Relaxed structures from a DFT study of SiMe2(NMe2)2 adsorbed on bare θ-TaN(0001), ending in Ta

They can include metastable forms and reference structures, such as a clean host or a free molecule. Learned potentials proposed many of the starting structures, and made any amorphous part.

A slab (C6H18N38SiTa48), relaxed in vdW-DF2 with the first 36 atoms held:
111
Lattice="10.427 0 0 -5.2135 9.03 0 0 0 30.819" pbc="T T F"
Ta 0 0 5.137
Ta 5.214 0 5.137
Ta 2.606 1.505 5.137
Ta 7.82 1.505 5.137
Ta 0 3.01 5.137
Ta 5.214 3.01 5.137
Ta -2.606 4.515 5.137
Ta 2.606 4.515 5.137
Ta 0 6.02 5.137
Ta 5.213 6.02 5.137
Ta -2.606 7.525 5.137
Ta 2.606 7.525 5.137
N 3.475 0 6.616
N 8.689 0 6.616
N 0.869 1.505 6.616
N 6.083 1.505 6.616
N -1.738 3.01 6.616
N 3.475 3.01 6.616
N 0.869 4.515 6.616
N 6.083 4.515 6.616
N -1.738 6.02 6.616
N 3.475 6.02 6.616
N -4.345 7.525 6.616
N 0.869 7.525 6.616
Ta 0 0 8.095
Ta 5.214 0 8.095
Ta 2.606 1.505 8.095
Ta 7.82 1.505 8.095
Ta 0 3.01 8.095
Ta 5.214 3.01 8.095
Ta -2.606 4.515 8.095
Ta 2.606 4.515 8.095
Ta 0 6.02 8.095
Ta 5.213 6.02 8.095
Ta -2.606 7.525 8.095
Ta 2.606 7.525 8.095
N 0.869 1.502 9.572
N 6.08 1.501 9.574
N -1.739 3.011 9.572
N 3.473 3.009 9.572
N 0.867 4.519 9.58
N 6.081 4.518 9.575
N -1.736 6.023 9.583
N 3.476 6.021 9.576
N -4.342 7.523 9.583
N 0.868 7.522 9.584
N -1.738 9.025 9.578
N 3.476 9.027 9.574
Ta 7.817 1.506 11.05
Ta 2.607 1.499 11.054
Ta -0.002 3.016 11.053
Ta 5.211 3.009 11.052
Ta -2.608 4.52 11.058
Ta 2.605 4.517 11.057
Ta 0.001 6.024 11.087
Ta 5.217 6.021 11.071
Ta -2.603 7.524 11.083
Ta 2.607 7.523 11.068
Ta -5.21 9.027 11.058
Ta 0.002 9.023 11.07
N 8.697 0.014 12.487
N 0.862 1.508 12.482
N 6.082 1.503 12.498
N 3.472 3.008 12.483
N 8.679 3.013 12.484
N 0.865 4.518 12.517
N 6.079 4.506 12.494
N -1.728 6.014 12.533
N 3.481 6.014 12.508
N -4.335 7.509 12.544
N 0.873 7.518 12.545
N -1.736 9.027 12.512
Ta 5.187 0.008 14.031
Ta 10.36 0.105 14.006
Ta 2.628 1.519 13.992
Ta 7.797 1.508 13.997
Ta 0.009 2.992 13.99
Ta 5.21 3.017 13.995
Ta 7.829 4.444 13.986
Ta 2.64 4.504 13.996
Ta 5.189 6.019 14.048
Ta 2.623 7.549 14.015
Ta -2.593 7.464 14.092
Ta -0.016 5.947 14.173
N -4.033 7.033 15.822
H 0.658 0.148 16.026
Si 1.041 7.718 16.36
H 6.941 5.054 16.523
H 2.229 5.005 16.621
N 0.323 5.997 16.587
C -4.431 8.243 16.614
C 6.406 5.935 16.867
H 4.178 0.158 16.97
H 0.842 3.98 17.036
C 1.271 4.979 17.146
H 5.383 5.627 17.112
H -1.601 6.694 17.113
H 5.092 8.075 17.195
H -1.36 4.953 17.341
H 3.349 7.025 17.276
H -3.617 8.521 17.298
C -0.898 5.938 17.438
C -0.056 8.952 17.381
H 5.711 0.857 17.491
C 2.566 7.731 17.541
H 2.986 8.738 17.563
H -3.555 6.304 17.788
H 1.461 5.17 18.211
H -0.187 8.514 18.378
H -0.648 6.106 18.495
H 2.207 7.485 18.548
